Relaxed point defects in SiC (R3m)

Each is one defect in a periodic cell, named by the atoms that it adds and removes. Nearby atoms may have rearranged, and its site needn't be the most stable one. Unless it was free, the lattice is the bulk crystal's, which may come from another functional.

Fe in place of one Si atom (C72FeSi71, charge -4, atomic moments summing to 3.6 μB), loosely relaxed in r2SCAN:
144
Lattice="-4.6186 -7.9996 0 4.6186 -7.9996 0 1.5395 0.8888 20.1373" pbc="T T T"
C 1.53 -13.331 1.862
C -0.012 -10.662 1.859
C 3.063 -10.679 1.887
C -1.553 -7.993 1.862
C 1.508 -7.986 1.89
C 4.616 -7.988 1.886
C -0.015 -5.329 1.862
C 3.067 -5.33 1.86
C 1.526 -2.661 1.86
Si -0.018 -12.439 2.489
Si -1.56 -9.77 2.489
Si 1.52 -9.769 2.496
Si -3.098 -7.103 2.501
Si -0.024 -7.103 2.504
Si 3.056 -7.109 2.495
Si -1.562 -4.441 2.503
Si 1.518 -4.439 2.49
Si -0.026 -1.77 2.493
C -0.042 -12.43 4.385
C -1.582 -9.762 4.385
C 1.495 -9.764 4.392
C -3.12 -7.094 4.395
C -0.048 -7.094 4.397
C 3.036 -7.095 4.392
C -1.583 -4.434 4.396
C 1.496 -4.43 4.386
C -0.043 -1.764 4.391
Si 1.502 -13.32 5.026
Si -0.038 -10.653 5.022
Si 3.041 -10.653 5.023
Si -1.578 -7.985 5.027
Si 1.501 -7.985 5.023
Si 4.582 -7.986 5.024
Si -0.038 -5.319 5.027
Si 3.042 -5.319 5.022
Si 1.502 -2.652 5.021
C 1.51 -13.321 6.903
C -0.029 -10.655 6.9
C 3.05 -10.655 6.902
C -1.568 -7.989 6.903
C 1.511 -7.988 6.902
C 4.59 -7.988 6.903
C -0.028 -5.321 6.903
C 3.051 -5.321 6.9
C 1.512 -2.655 6.9
Si -0.023 -14.211 7.537
Si -1.562 -11.545 7.535
Si 1.516 -11.544 7.536
Si -3.102 -8.879 7.536
Si -0.023 -8.878 7.536
Si 3.056 -8.878 7.536
Si -1.562 -6.212 7.536
Si 1.517 -6.212 7.535
Si -0.022 -3.544 7.535
C -0.011 -14.216 9.414
C -1.55 -11.55 9.413
C 1.529 -11.55 9.414
C -3.09 -8.884 9.414
C -0.011 -8.883 9.414
C 3.068 -8.883 9.414
C -1.551 -6.217 9.412
C 1.53 -6.217 9.411
C -0.01 -3.549 9.411
Si -0.004 -12.44 10.043
Si -1.543 -9.775 10.044
Si 1.535 -9.775 10.043
Si -3.083 -7.108 10.043
Si -0.003 -7.106 10.04
Si 3.076 -7.107 10.043
Si -1.542 -4.442 10.039
Si 1.535 -4.442 10.04
Si -0.004 -1.775 10.043
C 0.014 -12.448 11.926
C -1.525 -9.782 11.927
C 1.552 -9.782 11.926
C -3.066 -7.116 11.923
C 0.014 -7.113 11.919
C 3.093 -7.115 11.924
C -1.524 -4.45 11.918
C 1.552 -4.449 11.92
C 0.013 -1.781 11.923
Si 1.562 -13.338 12.549
Si 3.099 -10.674 12.549
Si 1.556 -8.002 12.55
Si 0.018 -10.671 12.558
Si -1.52 -8.002 12.551
Si 4.637 -8.005 12.561
Si 0.019 -5.338 12.55
Si 3.095 -5.338 12.551
Si 1.557 -2.674 12.551
C 1.576 -13.34 14.426
C 0.028 -10.675 14.446
C 3.11 -10.682 14.426
C -1.506 -8.004 14.427
C 1.565 -8.004 14.428
C 4.647 -8.009 14.441
C 0.029 -5.342 14.439
C 3.103 -5.341 14.429
C 1.567 -2.681 14.428
Si 1.577 -11.567 15.079
Si 0.032 -8.892 15.081
Si 3.103 -8.904 15.079
Si -1.508 -6.233 15.072
Si 1.576 -6.232 15.072
Si 4.654 -6.221 15.084
Si 0.034 -3.561 15.072
Si 3.106 -3.568 15.083
Si 1.581 -0.902 15.087
C 3.003 -8.967 16.912
C 4.661 -6.11 16.915
C 1.673 -0.95 16.919
C 1.584 -11.57 16.972
C 0.036 -8.888 16.972
C -1.498 -6.231 16.968
C 1.581 -6.232 16.967
C 0.04 -3.565 16.968
C 3.107 -3.569 16.974
Si 1.554 -13.346 17.579
Si 0.026 -10.674 17.579
Si 3.106 -10.664 17.582
Si -1.529 -8.026 17.578
Si 1.583 -8.019 17.583
Fe 4.596 -8.005 17.588
Si 3.135 -5.351 17.581
Si 0.034 -5.341 17.581
Si 1.575 -2.642 17.58
C 1.555 -13.34 19.484
C 0.013 -10.667 19.482
C 3.099 -10.667 19.486
C -1.529 -7.998 19.484
C 1.555 -7.996 19.486
C 0.014 -5.335 19.481
C 3.091 -5.336 19.486
C 1.551 -2.668 19.485
C 4.629 -8.001 19.633
Si 0.008 -12.451 20.097
Si -1.539 -9.774 20.096
Si 1.552 -9.775 20.096
Si 0.005 -7.116 20.099
Si 3.108 -7.119 20.114
Si 6.143 -7.129 20.112
Si -1.536 -4.444 20.099
Si 1.552 -4.441 20.098
Si 0.016 -1.751 20.112

Fe in place of one Si atom (C72FeSi71, charge -3, atomic moments summing to 4 μB), loosely relaxed in r2SCAN:
144
Lattice="-4.6186 -7.9996 0 4.6186 -7.9996 0 1.5395 0.8888 20.1373" pbc="T T T"
C 1.529 -13.334 1.867
C -0.011 -10.665 1.865
C 3.07 -10.664 1.866
C -1.554 -7.995 1.869
C 1.53 -7.997 1.865
C 4.611 -7.995 1.867
C -0.01 -5.331 1.86
C 3.069 -5.331 1.86
C 1.529 -2.664 1.86
Si -0.018 -12.441 2.494
Si -1.557 -9.773 2.494
Si 1.522 -9.773 2.494
Si -3.098 -7.107 2.502
Si -0.019 -7.107 2.494
Si 3.062 -7.107 2.494
Si -1.558 -4.441 2.494
Si 1.522 -4.44 2.491
Si -0.018 -1.773 2.494
C -0.042 -12.431 4.384
C -1.581 -9.765 4.384
C 1.498 -9.765 4.385
C -3.121 -7.097 4.39
C -0.042 -7.098 4.385
C 3.038 -7.098 4.385
C -1.581 -4.432 4.385
C 1.499 -4.431 4.382
C -0.041 -1.765 4.385
Si 1.504 -13.321 5.019
Si -0.035 -10.655 5.019
Si 3.045 -10.655 5.019
Si -1.575 -7.989 5.019
Si 1.505 -7.988 5.019
Si 4.584 -7.988 5.021
Si -0.034 -5.321 5.017
Si 3.044 -5.321 5.019
Si 1.505 -2.655 5.019
C 1.516 -13.326 6.895
C -0.023 -10.66 6.897
C 3.057 -10.66 6.897
C -1.561 -7.995 6.894
C 1.518 -7.994 6.897
C 4.596 -7.994 6.899
C -0.02 -5.326 6.893
C 3.056 -5.327 6.896
C 1.518 -2.661 6.896
Si -0.018 -14.216 7.533
Si -1.557 -11.55 7.534
Si 1.522 -11.549 7.533
Si -3.096 -8.884 7.532
Si -0.017 -8.883 7.533
Si 3.061 -8.883 7.536
Si -1.556 -6.216 7.524
Si 1.523 -6.216 7.534
Si -0.017 -3.551 7.533
C -0.01 -14.219 9.41
C -1.548 -11.553 9.413
C 1.528 -11.552 9.41
C -3.087 -8.887 9.409
C -0.009 -8.888 9.41
C 3.07 -8.887 9.414
C -1.547 -6.221 9.393
C 1.531 -6.22 9.411
C -0.008 -3.555 9.41
Si -0.002 -12.444 10.047
Si -1.542 -9.776 10.046
Si -3.077 -7.107 10.034
Si -0.007 -7.109 10.038
Si -1.544 -4.449 10.035
Si 1.536 -4.445 10.047
Si -0.002 -1.778 10.048
Si 1.535 -9.777 10.051
Si 3.076 -7.11 10.05
C 0.008 -12.448 11.93
C -1.53 -9.783 11.929
C 1.55 -9.782 11.928
C -3.062 -7.111 11.904
C 0.006 -7.112 11.907
C 3.088 -7.116 11.927
C -1.53 -4.455 11.905
C 1.55 -4.449 11.929
C 0.013 -1.784 11.925
Si 1.558 -13.34 12.547
Si 0.017 -10.668 12.559
Si 3.094 -10.677 12.562
Si -1.525 -8 12.551
Si 1.548 -8.001 12.575
Si 4.639 -8.001 12.558
Si 0.01 -5.34 12.554
Si 3.092 -5.343 12.559
Si 1.551 -2.67 12.558
C 1.561 -13.338 14.439
C 3.107 -10.79 14.4
C 0.021 -10.671 14.448
C -1.515 -8.01 14.44
C 1.469 -7.953 14.413
C 4.745 -7.951 14.395
C 0.025 -5.341 14.442
C 3.099 -5.343 14.448
C 1.561 -2.673 14.446
Si 1.579 -11.561 15.062
Si 0.039 -8.877 15.066
Fe 3.131 -8.908 15.053
Si -1.508 -6.231 15.062
Si 1.553 -6.25 15.065
Si 4.652 -6.24 15.062
Si 0.015 -3.569 15.062
Si 3.105 -3.563 15.066
Si 1.565 -0.885 15.063
C 1.577 -11.565 16.969
C 0.036 -8.896 16.972
C -1.504 -6.232 16.969
C 1.574 -6.235 16.974
C 4.656 -6.234 16.969
C 0.033 -3.565 16.97
C 3.115 -3.566 16.969
C 1.574 -0.897 16.97
C 3.108 -8.896 17.088
Si 1.567 -13.34 17.585
Si 0.032 -10.671 17.585
Si 3.106 -10.66 17.599
Si -1.511 -8.01 17.586
Si 1.578 -8.015 17.6
Si 4.632 -8.016 17.597
Si 0.03 -5.341 17.587
Si 3.107 -5.348 17.584
Si 1.564 -2.673 17.583
C 1.55 -13.335 19.485
C 0.01 -10.668 19.483
C 3.09 -10.678 19.503
C -1.531 -7.999 19.485
C 1.535 -7.993 19.507
C 4.637 -7.996 19.501
C 0.008 -5.335 19.486
C 3.089 -5.335 19.483
C 1.549 -2.668 19.482
Si 0.005 -12.446 20.104
Si -1.535 -9.778 20.104
Si 1.546 -9.776 20.108
Si -3.073 -7.111 20.112
Si 0.001 -7.11 20.114
Si 3.082 -7.115 20.108
Si -1.535 -4.447 20.112
Si 1.543 -4.446 20.103
Si 0.003 -1.778 20.109

Fe in place of one Si atom (C72FeSi71, charge -1, atomic moments summing to 4.2 μB), relaxed in r2SCAN:
144
Lattice="-4.6186 -7.9996 0 4.6186 -7.9996 0 1.5395 0.8888 20.1373" pbc="T T T"
C 1.533 -13.336 1.868
C -0.007 -10.667 1.865
C 3.073 -10.667 1.865
C -1.549 -7.998 1.868
C 1.533 -7.999 1.865
C 4.615 -7.998 1.867
C -0.007 -5.334 1.861
C 3.072 -5.334 1.86
C 1.533 -2.667 1.86
Si -0.011 -12.445 2.491
Si -1.551 -9.778 2.491
Si 1.529 -9.778 2.491
Si -3.09 -7.111 2.498
Si -0.012 -7.111 2.491
Si 3.069 -7.111 2.491
Si -1.551 -4.445 2.491
Si 1.529 -4.445 2.488
Si -0.011 -1.778 2.491
C -0.019 -12.445 4.385
C -1.558 -9.779 4.385
C 1.521 -9.778 4.386
C -3.097 -7.112 4.39
C -0.018 -7.112 4.385
C 3.061 -7.112 4.386
C -1.557 -4.445 4.386
C 1.522 -4.445 4.382
C -0.018 -1.779 4.386
Si 1.525 -13.333 5.011
Si -0.014 -10.667 5.011
Si 3.065 -10.667 5.012
Si -1.553 -8.002 5.011
Si 1.526 -8 5.012
Si 4.604 -8.001 5.012
Si -0.013 -5.334 5.01
Si 3.064 -5.334 5.011
Si 1.526 -2.668 5.01
C 1.527 -13.333 6.894
C -0.012 -10.668 6.896
C 3.068 -10.667 6.897
C -1.55 -8.003 6.894
C 1.529 -8.001 6.897
C 4.607 -8.001 6.897
C -0.009 -5.333 6.893
C 3.068 -5.333 6.895
C 1.529 -2.668 6.895
Si -0.008 -14.222 7.528
Si -1.547 -11.556 7.53
Si 1.532 -11.556 7.529
Si -3.086 -8.89 7.528
Si -0.007 -8.89 7.529
Si 3.072 -8.889 7.531
Si -1.546 -6.223 7.52
Si 1.533 -6.222 7.529
Si -0.006 -3.556 7.529
C -0.004 -14.221 9.409
C -1.543 -11.556 9.413
C 1.535 -11.556 9.409
C -3.082 -8.89 9.409
C -0.004 -8.89 9.409
C 3.075 -8.889 9.413
C -1.543 -6.223 9.394
C 1.537 -6.222 9.409
C -0.002 -3.555 9.409
Si 0.001 -12.445 10.048
Si -1.539 -9.777 10.048
Si -3.075 -7.109 10.037
Si -0.003 -7.109 10.038
Si 3.08 -7.111 10.05
Si -1.539 -4.449 10.038
Si 1.539 -4.445 10.049
Si 1.539 -9.778 10.05
Si 0.001 -1.778 10.05
C 0.002 -12.444 11.929
C -1.537 -9.778 11.93
C 1.541 -9.778 11.926
C -3.069 -7.107 11.907
C -0.004 -7.107 11.908
C 3.082 -7.112 11.927
C -1.537 -4.452 11.908
C 1.543 -4.444 11.93
C 0.001 -1.777 11.928
Si 1.55 -13.335 12.557
Si 0.009 -10.665 12.566
Si 3.084 -10.675 12.565
Si -1.533 -7.996 12.559
Si 1.538 -7.996 12.566
Si 4.634 -7.994 12.564
Si 0.003 -5.335 12.56
Si 3.086 -5.337 12.565
Si 1.542 -2.664 12.565
C 1.549 -13.33 14.442
C 3.088 -10.765 14.406
C 0.007 -10.667 14.448
C -1.528 -8.002 14.443
C 1.465 -7.952 14.407
C 4.717 -7.949 14.406
C 0.013 -5.332 14.443
C 3.088 -5.334 14.447
C 1.546 -2.665 14.447
Si 1.561 -11.554 15.069
Si 0.019 -8.878 15.067
Fe 3.096 -8.887 15.081
Si -1.524 -6.221 15.067
Si 1.544 -6.234 15.065
Si 4.637 -6.228 15.069
Si -0.001 -3.559 15.066
Si 3.089 -3.556 15.072
Si 1.551 -0.879 15.068
C 1.558 -11.554 16.971
C 0.018 -8.887 16.97
C -1.523 -6.222 16.969
C 1.555 -6.223 16.97
C 4.638 -6.223 16.97
C 0.015 -3.556 16.97
C 3.095 -3.555 16.97
C 1.557 -0.886 16.97
C 3.097 -8.888 17.082
Si 1.551 -13.331 17.587
Si 0.014 -10.664 17.587
Si 3.091 -10.66 17.6
Si -1.526 -8.001 17.587
Si 1.558 -8.002 17.6
Si 4.626 -8.002 17.601
Si 0.013 -5.333 17.587
Si 3.091 -5.337 17.586
Si 1.548 -2.664 17.586
C 1.548 -13.333 19.485
C 0.007 -10.666 19.484
C 3.085 -10.677 19.502
C -1.533 -7.998 19.485
C 1.537 -7.994 19.501
C 4.634 -7.994 19.502
C 0.005 -5.334 19.484
C 3.085 -5.334 19.483
C 1.545 -2.667 19.483
Si 0.002 -12.445 20.103
Si -1.539 -9.777 20.103
Si 1.542 -9.776 20.109
Si -3.074 -7.109 20.112
Si 0 -7.109 20.113
Si 3.081 -7.112 20.109
Si -1.537 -4.447 20.113
Si 1.54 -4.445 20.104
Si 0 -1.777 20.108

Fe in place of one Si atom (C72FeSi71, charge +1, atomic moments summing to 1 μB), relaxed in r2SCAN:
144
Lattice="-4.6186 -7.9996 0 4.6186 -7.9996 0 1.5395 0.8888 20.1373" pbc="T T T"
C 1.535 -13.334 1.86
C -0.005 -10.667 1.858
C 3.075 -10.667 1.857
C -1.544 -8 1.859
C 1.535 -7.999 1.857
C 4.614 -8 1.858
C -0.004 -5.333 1.858
C 3.074 -5.334 1.858
C 1.535 -2.667 1.858
Si -0.009 -12.446 2.483
Si -1.549 -9.778 2.484
Si 1.531 -9.778 2.482
Si -3.088 -7.112 2.485
Si -0.009 -7.111 2.484
Si 3.071 -7.112 2.483
Si -1.548 -4.445 2.484
Si 1.531 -4.445 2.486
Si -0.009 -1.778 2.484
C -0.017 -12.447 4.381
C -1.558 -9.778 4.382
C 1.522 -9.779 4.38
C -3.096 -7.113 4.389
C -0.018 -7.112 4.382
C 3.063 -7.113 4.381
C -1.556 -4.447 4.382
C 1.523 -4.446 4.383
C -0.017 -1.78 4.382
Si 1.527 -13.332 5.001
Si -0.015 -10.669 4.991
Si 3.067 -10.669 4.994
Si -1.55 -8.002 5.002
Si 1.527 -7.999 4.993
Si 4.604 -8.004 5
Si -0.012 -5.334 5.002
Si 3.066 -5.335 5.001
Si 1.526 -2.668 5.002
C 1.53 -13.336 6.901
C -0.017 -10.671 6.883
C 3.068 -10.669 6.891
C -1.55 -8.002 6.903
C 1.528 -7.999 6.889
C 4.606 -8.004 6.904
C -0.011 -5.335 6.897
C 3.068 -5.336 6.896
C 1.527 -2.668 6.897
Si -0.01 -14.222 7.519
Si -1.551 -11.559 7.517
Si 1.527 -11.544 7.493
Si -3.085 -8.894 7.522
Si 0.004 -8.901 7.496
Si 3.058 -8.897 7.499
Si -1.544 -6.223 7.523
Si 1.532 -6.222 7.517
Si -0.007 -3.558 7.518
C 0.001 -14.223 9.412
C -1.558 -11.563 9.41
C 1.513 -11.552 9.402
C -3.078 -8.888 9.412
C -0.004 -8.911 9.402
C 3.086 -8.881 9.426
C -1.544 -6.224 9.411
C 1.531 -6.221 9.411
C -0.007 -3.558 9.411
Fe 1.553 -9.775 10.043
Si -3.075 -7.112 10.048
Si 1.53 -4.448 10.046
Si -0.033 -12.438 10.062
Si -1.548 -9.804 10.059
Si 0.008 -7.102 10.054
Si 3.062 -7.083 10.066
Si -1.526 -4.445 10.055
Si 0.019 -1.801 10.064
C 0 -12.446 11.935
C -1.538 -9.779 11.933
C 1.558 -9.772 11.926
C -3.076 -7.111 11.928
C 0 -7.11 11.929
C 3.086 -7.102 11.937
C -1.537 -4.449 11.93
C 1.541 -4.445 11.931
C 0.012 -1.778 11.937
Si 1.545 -13.336 12.566
Si -0.009 -10.675 12.554
Si 3.113 -10.682 12.56
Si -1.536 -7.999 12.566
Si 1.546 -7.971 12.56
Si 4.629 -7.997 12.567
Si 0.007 -5.333 12.566
Si 3.083 -5.328 12.574
Si 1.549 -2.671 12.573
C 1.549 -13.332 14.443
C 0.017 -10.661 14.437
C 3.087 -10.665 14.441
C -1.53 -7.999 14.443
C 1.549 -8.002 14.441
C 4.629 -7.999 14.444
C 0.009 -5.334 14.444
C 3.089 -5.331 14.449
C 1.551 -2.667 14.448
Si 1.554 -11.557 15.08
Si 0.012 -8.886 15.08
Si 3.095 -8.887 15.08
Si -1.527 -6.222 15.082
Si 1.552 -6.218 15.082
Si 4.632 -6.221 15.083
Si 0.016 -3.557 15.081
Si 3.094 -3.555 15.081
Si 1.553 -0.887 15.083
C 1.559 -11.554 16.967
C 0.019 -8.888 16.967
C 3.097 -8.889 16.968
C -1.521 -6.221 16.969
C 1.558 -6.222 16.968
C 4.638 -6.222 16.969
C 0.018 -3.555 16.967
C 3.1 -3.553 16.968
C 1.558 -0.888 16.969
Si 1.554 -13.332 17.597
Si 0.015 -10.665 17.597
Si 3.093 -10.666 17.597
Si -1.526 -7.999 17.597
Si 1.554 -8 17.597
Si 4.632 -7.999 17.597
Si 0.013 -5.333 17.597
Si 3.094 -5.333 17.596
Si 1.554 -2.665 17.596
C 1.548 -13.332 19.481
C 0.009 -10.666 19.481
C 3.087 -10.666 19.482
C -1.531 -7.999 19.481
C 1.548 -7.999 19.482
C 4.627 -7.999 19.481
C 0.008 -5.333 19.481
C 3.087 -5.332 19.48
C 1.548 -2.666 19.481
Si 0.004 -12.444 20.107
Si -1.536 -9.777 20.107
Si 1.543 -9.777 20.107
Si -3.075 -7.11 20.106
Si 0.003 -7.11 20.107
Si 3.083 -7.11 20.106
Si -1.536 -4.445 20.108
Si 1.543 -4.444 20.107
Si 0.004 -1.778 20.107

Fe in place of one Si atom (C72FeSi71, charge +4, atomic moments summing to 2 μB), loosely relaxed in r2SCAN:
144
Lattice="-4.6186 -7.9996 0 4.6186 -7.9996 0 1.5395 0.8888 20.1373" pbc="T T T"
C 1.531 -13.34 1.862
C -0.01 -10.671 1.858
C 3.07 -10.671 1.859
C -1.55 -8.003 1.862
C 1.53 -8.003 1.859
C 4.612 -8.003 1.862
C -0.01 -5.338 1.86
C 3.069 -5.338 1.858
C 1.529 -2.671 1.858
Si -0.002 -12.448 2.496
Si -1.543 -9.781 2.497
Si 1.537 -9.781 2.495
Si -3.081 -7.114 2.509
Si -0.002 -7.114 2.501
Si 3.078 -7.114 2.498
Si -1.541 -4.448 2.501
Si 1.538 -4.447 2.5
Si -0.002 -1.781 2.499
C -0.02 -12.453 4.384
C -1.563 -9.781 4.385
C 1.517 -9.783 4.383
C -3.096 -7.115 4.406
C -0.022 -7.116 4.389
C 3.06 -7.117 4.386
C -1.56 -4.451 4.388
C 1.518 -4.45 4.386
C -0.021 -1.782 4.387
Si 1.519 -13.332 5.017
Si -0.025 -10.674 4.995
Si 3.058 -10.672 5.001
Si -1.554 -8.009 5.019
Si 1.519 -8.002 5
Si 4.596 -8.007 5.013
Si -0.021 -5.337 5.015
Si 3.057 -5.338 5.01
Si 1.517 -2.672 5.011
C 1.527 -13.336 6.918
C -0.026 -10.676 6.885
C 3.064 -10.674 6.894
C -1.551 -8.005 6.923
C 1.522 -8 6.892
C 4.606 -8.005 6.912
C -0.017 -5.338 6.901
C 3.062 -5.341 6.897
C 1.52 -2.673 6.898
Si -0.019 -14.22 7.523
Si -1.561 -11.564 7.516
Si 1.518 -11.538 7.484
Si -3.089 -8.902 7.528
Si 0.006 -8.91 7.487
Si 3.053 -8.898 7.48
Si -1.545 -6.222 7.536
Si 1.526 -6.22 7.52
Si -0.01 -3.562 7.521
C 0.005 -14.224 9.414
C -1.561 -11.565 9.406
C 1.519 -11.552 9.417
C -3.079 -8.885 9.416
C 0.004 -8.906 9.417
C 3.082 -8.879 9.414
C -1.545 -6.225 9.42
C 1.531 -6.219 9.412
C -0.009 -3.557 9.413
Fe 1.552 -9.775 10.042
Si -0.051 -12.439 10.071
Si -1.559 -9.819 10.067
Si -3.073 -7.111 10.06
Si 0.01 -7.08 10.068
Si 3.056 -7.069 10.076
Si -1.509 -4.453 10.071
Si 1.527 -4.446 10.05
Si 0.026 -1.81 10.075
C 0.002 -12.45 11.935
C -1.54 -9.774 11.933
C 1.544 -9.776 11.919
C -3.074 -7.108 11.935
C 0 -7.107 11.936
C 3.091 -7.1 11.939
C -1.536 -4.449 11.938
C 1.541 -4.443 11.932
C 0.015 -1.772 11.939
Si 1.547 -13.335 12.569
Si -0.029 -10.686 12.557
Si 3.128 -10.684 12.552
Si -1.536 -7.994 12.568
Si 1.55 -7.952 12.555
Si 4.633 -7.992 12.569
Si 0.011 -5.329 12.571
Si 3.08 -5.324 12.575
Si 1.551 -2.67 12.573
C 1.549 -13.332 14.446
C 0.016 -10.661 14.436
C 3.081 -10.66 14.433
C -1.531 -7.997 14.445
C 1.549 -8.005 14.434
C 4.63 -7.996 14.446
C 0.008 -5.332 14.446
C 3.089 -5.33 14.449
C 1.551 -2.664 14.448
Si 1.55 -11.555 15.073
Si 0.008 -8.884 15.073
Si 3.094 -8.883 15.073
Si -1.53 -6.22 15.08
Si 1.55 -6.216 15.075
Si 4.63 -6.218 15.081
Si 0.014 -3.554 15.072
Si 3.088 -3.554 15.078
Si 1.551 -0.885 15.08
C 1.56 -11.551 16.961
C 0.02 -8.885 16.961
C 3.098 -8.885 16.962
C -1.52 -6.218 16.968
C 1.559 -6.221 16.963
C 4.639 -6.219 16.968
C 0.018 -3.551 16.961
C 3.101 -3.55 16.965
C 1.56 -0.884 16.967
Si 1.566 -13.327 17.597
Si 0.027 -10.659 17.595
Si 3.104 -10.66 17.595
Si -1.513 -7.994 17.597
Si 1.564 -7.996 17.595
Si 4.644 -7.994 17.597
Si 0.025 -5.328 17.595
Si 3.105 -5.328 17.595
Si 1.564 -2.66 17.594
C 1.546 -13.333 19.48
C 0.006 -10.666 19.477
C 3.085 -10.667 19.478
C -1.533 -8 19.479
C 1.545 -7.999 19.478
C 4.625 -8 19.479
C 0.006 -5.333 19.478
C 3.084 -5.333 19.478
C 1.545 -2.668 19.477
Si 0.015 -12.441 20.115
Si -1.524 -9.776 20.115
Si 1.555 -9.776 20.114
Si -3.063 -7.109 20.118
Si 0.015 -7.109 20.118
Si 3.094 -7.109 20.116
Si -1.524 -4.443 20.118
Si 1.555 -4.442 20.117
Si 0.015 -1.776 20.116

Fe in place of one Si atom (C72FeSi71, charge +3, atomic moments summing to 1.1 μB), loosely relaxed in r2SCAN:
144
Lattice="-4.6186 -7.9996 0 4.6186 -7.9996 0 1.5395 0.8888 20.1373" pbc="T T T"
Si -3.063 -10.662 0.006
Si -0.011 -10.641 0.001
Si -4.561 -7.982 0.025
Si -1.53 -7.985 0.011
Si 1.52 -7.979 0.021
Si -3.054 -5.312 0.017
Si 0.009 -5.33 0.009
Si 3.062 -5.312 0.004
Si -1.506 -2.699 0.024
C 1.53 -13.317 1.872
C -0.001 -10.656 1.863
C 3.083 -10.663 1.883
C -1.539 -7.989 1.871
C 1.541 -7.997 1.88
C 4.623 -7.99 1.883
C -0.001 -5.331 1.87
C 3.075 -5.328 1.865
C 1.539 -2.66 1.869
Si -0.017 -12.431 2.518
Si -1.545 -9.77 2.518
Si 1.531 -9.775 2.523
Si -3.077 -7.103 2.524
Si -0.009 -7.104 2.524
Si 3.073 -7.101 2.522
Si -1.539 -4.444 2.524
Si 1.533 -4.438 2.519
Si 0.003 -1.775 2.525
C -0.017 -12.44 4.391
C -1.555 -9.775 4.393
C 1.525 -9.777 4.396
C -3.093 -7.105 4.395
C -0.014 -7.111 4.395
C 3.065 -7.108 4.395
C -1.556 -4.444 4.396
C 1.525 -4.442 4.393
C -0.014 -1.775 4.397
Si 1.525 -13.328 5.027
Si -0.013 -10.664 5.028
Si 3.068 -10.664 5.029
Si -1.55 -7.999 5.027
Si 1.53 -7.998 5.028
Si 4.607 -7.997 5.028
Si -0.009 -5.332 5.025
Si 3.067 -5.33 5.027
Si 1.53 -2.665 5.028
C 1.531 -13.332 6.903
C -0.008 -10.665 6.905
C 3.072 -10.668 6.905
C -1.547 -7.999 6.904
C 1.533 -8.001 6.904
C 4.612 -8 6.905
C -0.008 -5.335 6.9
C 3.071 -5.333 6.904
C 1.531 -2.668 6.905
Si -0.005 -14.221 7.526
Si -1.544 -11.555 7.529
Si 1.534 -11.555 7.528
Si -3.083 -8.89 7.527
Si -0.004 -8.888 7.528
Si 3.075 -8.89 7.527
Si -1.543 -6.221 7.524
Si 1.535 -6.223 7.525
Si -0.005 -3.56 7.526
C 0 -14.224 9.413
C -1.543 -11.559 9.417
C 1.536 -11.558 9.417
C -3.08 -8.893 9.415
C -0.001 -8.89 9.417
C 3.079 -8.894 9.414
C -1.539 -6.222 9.413
C 1.538 -6.226 9.412
C -0.005 -3.566 9.414
Si 0.001 -12.447 10.029
Si -1.537 -9.781 10.029
Si 1.541 -9.78 10.028
Si -3.072 -7.112 10.02
Si 0.003 -7.112 10.026
Si 3.081 -7.114 10.019
Si 1.54 -4.45 10.027
Si -1.544 -4.448 10.033
Si 0.003 -1.79 10.018
C -0.004 -12.451 11.933
C -1.536 -9.783 11.931
C 1.54 -9.78 11.93
C -3.068 -7.115 11.916
C 0.001 -7.111 11.929
C 3.084 -7.121 11.915
C 1.537 -4.454 11.929
C -1.551 -4.449 11.946
C 0.006 -1.801 11.911
Si 1.528 -13.346 12.54
Si 0.006 -10.672 12.537
Si 3.083 -10.665 12.531
Si -1.53 -8.005 12.529
Si 1.546 -8.001 12.519
Si 4.638 -8.021 12.475
Si -0.003 -5.334 12.533
Si 3.08 -5.346 12.524
Si 1.551 -2.679 12.528
C 4.662 -8.05 14.347
C 0.01 -10.674 14.448
C -1.519 -8.003 14.446
C 1.54 -7.99 14.434
C 3.067 -5.354 14.438
C -0.02 -5.324 14.436
C 1.561 -2.69 14.444
C 1.511 -13.357 14.49
C 3.083 -10.657 14.463
Si 1.546 -11.558 15.044
Si 3.115 -8.848 14.973
Si 4.578 -6.32 14.991
Si -1.54 -6.227 15.048
Si 1.512 -6.211 15.047
Si 0.013 -3.55 15.044
Si 1.569 -0.908 15.013
Si 0.023 -8.897 15.056
Si 3.106 -3.583 15.057
C 3.23 -8.287 16.837
C 4.062 -6.826 16.821
C 1.677 -0.955 16.948
C 1.576 -11.513 16.963
C 0.059 -8.895 16.964
C -1.541 -6.226 16.961
C 1.442 -6.165 16.956
C 3.146 -3.625 16.965
C 0.028 -3.513 16.955
Si 0.009 -10.661 17.619
Si -1.476 -7.991 17.622
Si 1.514 -7.906 17.622
Si 2.998 -5.39 17.624
Si -0.017 -5.283 17.625
Si 1.604 -2.722 17.61
Si 1.783 -13.206 17.706
Si 3.151 -10.73 17.652
Fe 4.865 -8.167 17.809
C 1.534 -13.321 19.497
C 0.014 -10.658 19.486
C 3.093 -10.62 19.483
C -1.512 -7.991 19.492
C 1.554 -7.981 19.487
C 0 -5.312 19.493
C 3.09 -5.342 19.49
C 1.566 -2.672 19.485
C 4.654 -7.994 19.615
